Relaxed structures from a DFT study of PhSH adsorbed on Si(100)-(2×1), with one H on each dimer atom

They can include metastable forms and reference structures, such as a clean host or a free molecule. Learned potentials proposed many of the starting structures, and made any amorphous part.

A slab (C6H30SSi56), relaxed in r2SCAN+rVV10 with the first 32 atoms held:
93
Lattice="10.8715 0 0 0 10.8715 0 0 0 31" pbc="T T F"
H 0.806 0.806 5.006
H 6.239 0.804 5
H 1.912 1.912 5.006
H 7.35 1.914 5
H 3.524 3.524 5.006
H 8.957 3.522 5
H 4.63 4.63 5.006
H 10.068 4.632 5
H 0.804 6.239 5
H 6.242 6.242 5.006
H 7.348 7.348 5.006
H 1.914 7.35 5
H 3.522 8.957 5
H 8.959 8.959 5.006
H 4.632 10.068 5
H 10.066 10.066 5.006
Si 0 0 5.928
Si 5.436 0 5.928
Si 2.718 2.718 5.928
Si 8.154 2.718 5.928
Si 0 5.436 5.928
Si 5.436 5.436 5.928
Si 2.718 8.154 5.928
Si 8.154 8.154 5.928
Si 4.077 1.359 7.287
Si 9.513 1.359 7.287
Si 1.359 4.077 7.287
Si 6.795 4.077 7.287
Si 4.077 6.795 7.287
Si 9.513 6.795 7.287
Si 1.359 9.513 7.287
Si 6.795 9.513 7.287
Si 8.132 0.023 8.644
Si 5.459 2.695 8.645
Si 10.849 2.739 8.643
Si 8.176 5.412 8.644
Si 2.696 5.46 8.644
Si 0.026 8.13 8.644
Si 5.41 8.177 8.642
Si 2.742 10.847 8.644
Si 1.358 1.356 9.918
Si 4.078 4.079 9.92
Si 6.789 6.793 9.915
Si 9.516 9.514 9.918
Si 6.794 1.356 10.084
Si 9.514 4.074 10.081
Si 1.365 6.797 10.086
Si 4.075 9.509 10.086
Si 2.719 2.716 11.229
Si 5.434 5.439 11.242
Si 8.15 8.152 11.222
Si 0.006 10.867 11.24
Si 8.156 2.714 11.482
Si 0.003 5.436 11.476
Si 2.72 8.155 11.498
Si 5.435 10.867 11.484
Si 9.587 1.279 12.725
Si 3.998 1.431 12.722
Si 1.433 3.999 12.718
Si 6.724 4.15 12.723
Si 4.157 6.723 12.747
Si 9.438 6.871 12.704
Si 6.875 9.434 12.721
Si 1.283 9.585 12.742
Si 2.207 0.514 13.949
Si 0.504 2.214 13.94
Si 4.935 3.215 13.937
Si 3.23 4.912 13.934
Si 7.664 5.936 13.935
Si 5.967 7.64 13.947
Si 10.355 8.65 13.936
Si 8.663 10.358 13.943
H 2.591 0.174 15.349
H 0.129 2.598 15.335
H 5.306 2.841 15.335
H 2.847 5.252 15.339
H 8.049 5.563 15.33
H 10.701 8.235 15.317
H 8.281 10.733 15.338
H 5.641 8.018 15.354
H 3.445 7.036 16.597
S 3.184 8.348 16.703
H 1.44 6.035 17.212
C 1.541 8.184 17.317
C 0.907 6.947 17.451
H 1.335 10.315 17.532
C 0.844 9.353 17.627
C 10.456 6.89 17.868
H 9.972 5.925 17.96
C 10.392 9.283 18.038
C 9.752 8.054 18.155
H 9.858 10.198 18.265
H 8.718 8.004 18.471

A slab (C6H30SSi56), relaxed in r2SCAN+rVV10 with the first 32 atoms held:
93
Lattice="10.8715 0 0 0 10.8715 0 0 0 31" pbc="T T F"
H 0.806 0.806 5.006
H 6.239 0.804 5
H 1.912 1.912 5.006
H 7.35 1.914 5
H 3.524 3.524 5.006
H 8.957 3.522 5
H 4.63 4.63 5.006
H 10.068 4.632 5
H 0.804 6.239 5
H 6.242 6.242 5.006
H 7.348 7.348 5.006
H 1.914 7.35 5
H 3.522 8.957 5
H 8.959 8.959 5.006
H 4.632 10.068 5
H 10.066 10.066 5.006
Si 0 0 5.928
Si 5.436 0 5.928
Si 2.718 2.718 5.928
Si 8.154 2.718 5.928
Si 0 5.436 5.928
Si 5.436 5.436 5.928
Si 2.718 8.154 5.928
Si 8.154 8.154 5.928
Si 4.077 1.359 7.287
Si 9.513 1.359 7.287
Si 1.359 4.077 7.287
Si 6.795 4.077 7.287
Si 4.077 6.795 7.287
Si 9.513 6.795 7.287
Si 1.359 9.513 7.287
Si 6.795 9.513 7.287
Si 8.127 0.025 8.644
Si 5.457 2.694 8.644
Si 10.85 2.742 8.644
Si 8.176 5.415 8.642
Si 2.695 5.457 8.645
Si 0.021 8.131 8.643
Si 5.412 8.18 8.644
Si 2.743 10.849 8.643
Si 1.364 1.361 9.917
Si 4.074 4.072 9.92
Si 6.795 6.798 9.916
Si 9.507 9.512 9.916
Si 6.787 1.357 10.086
Si 9.511 4.078 10.081
Si 1.357 6.795 10.082
Si 4.079 9.517 10.086
Si 10.87 0.002 11.22
Si 2.722 2.711 11.246
Si 5.435 5.437 11.226
Si 8.147 8.157 11.239
Si 5.431 0.002 11.5
Si 8.149 2.719 11.478
Si 10.869 5.437 11.482
Si 2.716 8.158 11.479
Si 9.585 1.282 12.707
Si 1.43 4.002 12.724
Si 6.715 4.154 12.718
Si 4.151 6.72 12.715
Si 9.436 6.872 12.724
Si 6.87 9.442 12.74
Si 1.275 9.59 12.713
Si 3.998 1.432 12.757
Si 2.183 0.508 13.944
Si 0.489 2.215 13.936
Si 4.926 3.241 13.948
Si 3.219 4.937 13.938
Si 7.647 5.939 13.939
Si 5.943 7.638 13.935
Si 10.364 8.663 13.94
Si 8.671 10.37 13.938
H 2.49 0.112 15.35
H 0.105 2.587 15.331
H 5.316 2.912 15.35
H 2.845 5.322 15.332
H 8.017 5.561 15.337
H 5.549 7.979 15.335
H 10.75 8.289 15.334
H 8.328 10.776 15.324
S 4.953 0.146 16.619
H 4.626 9.716 16.641
H 6.873 2.104 17.254
C 6.569 10.845 17.297
C 7.313 1.14 17.486
H 6.566 8.698 17.458
C 7.138 9.607 17.598
C 8.62 1.062 17.947
H 9.191 1.973 18.081
C 8.446 9.542 18.058
C 9.196 10.7 18.228
H 8.881 8.575 18.28
H 10.218 10.641 18.58

A slab (C6H30SSi56), relaxed in r2SCAN+rVV10 with the first 32 atoms held:
93
Lattice="10.8715 0 0 0 10.8715 0 0 0 31" pbc="T T F"
H 0.806 0.806 5.006
H 6.239 0.804 5
H 1.912 1.912 5.006
H 7.35 1.914 5
H 3.524 3.524 5.006
H 8.957 3.522 5
H 4.63 4.63 5.006
H 10.068 4.632 5
H 0.804 6.239 5
H 6.242 6.242 5.006
H 7.348 7.348 5.006
H 1.914 7.35 5
H 3.522 8.957 5
H 8.959 8.959 5.006
H 4.632 10.068 5
H 10.066 10.066 5.006
Si 0 0 5.928
Si 5.436 0 5.928
Si 2.718 2.718 5.928
Si 8.154 2.718 5.928
Si 0 5.436 5.928
Si 5.436 5.436 5.928
Si 2.718 8.154 5.928
Si 8.154 8.154 5.928
Si 4.077 1.359 7.287
Si 9.513 1.359 7.287
Si 1.359 4.077 7.287
Si 6.795 4.077 7.287
Si 4.077 6.795 7.287
Si 9.513 6.795 7.287
Si 1.359 9.513 7.287
Si 6.795 9.513 7.287
Si 8.133 0.023 8.645
Si 5.46 2.696 8.643
Si 10.849 2.739 8.645
Si 8.175 5.413 8.643
Si 2.695 5.46 8.644
Si 0.026 8.13 8.643
Si 5.411 8.177 8.644
Si 2.741 10.847 8.643
Si 1.357 1.353 9.919
Si 4.079 4.079 9.917
Si 6.792 6.793 9.918
Si 9.518 9.513 9.917
Si 6.795 1.36 10.083
Si 9.511 4.076 10.083
Si 1.361 6.798 10.086
Si 4.073 9.511 10.086
Si 2.72 2.714 11.225
Si 5.432 5.438 11.24
Si 8.156 8.153 11.225
Si 0.004 10.865 11.244
Si 5.435 -0.001 11.481
Si 8.153 2.718 11.486
Si 10.87 5.438 11.48
Si 2.716 8.154 11.496
Si 9.587 1.281 12.727
Si 3.999 1.433 12.721
Si 1.433 3.996 12.71
Si 6.72 4.155 12.727
Si 4.155 6.724 12.739
Si 9.433 6.87 12.721
Si 6.872 9.432 12.711
Si 1.284 9.586 12.749
Si 0.507 2.214 13.94
Si 4.928 3.222 13.94
Si 3.221 4.919 13.927
Si 7.647 5.946 13.946
Si 5.952 7.652 13.945
Si 10.35 8.659 13.948
Si 8.65 10.364 13.941
Si 2.213 0.515 13.951
H 0.133 2.603 15.333
H 5.296 2.849 15.34
H 2.813 5.26 15.322
H 8.033 5.568 15.339
H 5.602 8.064 15.329
H 8.266 10.737 15.335
H 2.6 0.168 15.35
H 10.687 8.273 15.351
H 1.956 6.907 16.693
S 2.344 8.186 16.823
H 3.86 5.706 17.338
C 3.97 7.855 17.42
C 4.483 6.565 17.554
H 4.384 9.958 17.619
C 4.779 8.953 17.717
H 6.19 5.375 18.044
C 5.8 6.382 17.952
C 6.093 8.757 18.119
C 6.615 7.473 18.229
H 6.714 9.617 18.339
H 7.643 7.325 18.535

A slab (C6H30SSi56), relaxed in r2SCAN+rVV10 with the first 32 atoms held:
93
Lattice="10.8715 0 0 0 10.8715 0 0 0 31" pbc="T T F"
H 0.806 0.806 5.006
H 6.239 0.804 5
H 1.912 1.912 5.006
H 7.35 1.914 5
H 3.524 3.524 5.006
H 8.957 3.522 5
H 4.63 4.63 5.006
H 10.068 4.632 5
H 0.804 6.239 5
H 6.242 6.242 5.006
H 7.348 7.348 5.006
H 1.914 7.35 5
H 3.522 8.957 5
H 8.959 8.959 5.006
H 4.632 10.068 5
H 10.066 10.066 5.006
Si 0 0 5.928
Si 5.436 0 5.928
Si 2.718 2.718 5.928
Si 8.154 2.718 5.928
Si 0 5.436 5.928
Si 5.436 5.436 5.928
Si 2.718 8.154 5.928
Si 8.154 8.154 5.928
Si 4.077 1.359 7.287
Si 9.513 1.359 7.287
Si 1.359 4.077 7.287
Si 6.795 4.077 7.287
Si 4.077 6.795 7.287
Si 9.513 6.795 7.287
Si 1.359 9.513 7.287
Si 6.795 9.513 7.287
Si 8.13 0.025 8.643
Si 5.459 2.695 8.644
Si 10.848 2.741 8.644
Si 8.176 5.412 8.645
Si 2.695 5.459 8.643
Si 0.025 8.131 8.643
Si 5.413 8.177 8.644
Si 2.741 10.848 8.644
Si 1.359 1.359 9.918
Si 4.077 4.077 9.918
Si 6.793 6.794 9.919
Si 9.514 9.515 9.914
Si 6.795 1.36 10.085
Si 9.511 4.076 10.086
Si 1.361 6.795 10.085
Si 4.078 9.513 10.086
Si -0.001 0.001 11.233
Si 2.719 2.718 11.233
Si 5.434 5.434 11.237
Si 8.157 8.156 11.227
Si 5.436 0.002 11.486
Si 8.151 2.719 11.489
Si 0.001 5.436 11.483
Si 2.72 8.153 11.488
Si 9.588 1.282 12.729
Si 4.003 1.441 12.728
Si 1.437 4.001 12.723
Si 6.717 4.156 12.731
Si 4.153 6.716 12.732
Si 9.436 6.872 12.718
Si 6.874 9.435 12.72
Si 1.282 9.59 12.725
Si 2.211 0.509 13.942
Si 0.508 2.213 13.944
Si 7.657 5.941 13.946
Si 5.95 7.645 13.941
Si 10.367 8.656 13.943
Si 8.663 10.359 13.945
Si 4.929 3.227 13.957
Si 3.221 4.927 13.954
H 2.587 0.13 15.338
H 0.132 2.591 15.339
H 5.309 2.83 15.345
H 2.811 5.306 15.339
H 8.076 5.546 15.318
H 5.559 8.062 15.319
H 10.75 8.277 15.336
H 8.282 10.733 15.342
H 4.754 6.792 17.289
S 5.221 5.546 17.464
H 6.671 8.115 17.527
C 6.903 5.985 17.749
C 7.364 7.301 17.699
H 9.068 8.589 17.801
C 8.719 7.564 17.853
H 7.451 3.921 18.016
C 7.806 4.945 17.98
C 9.156 5.221 18.138
C 9.622 6.53 18.067
H 10.678 6.742 18.183
H 9.849 4.406 18.311
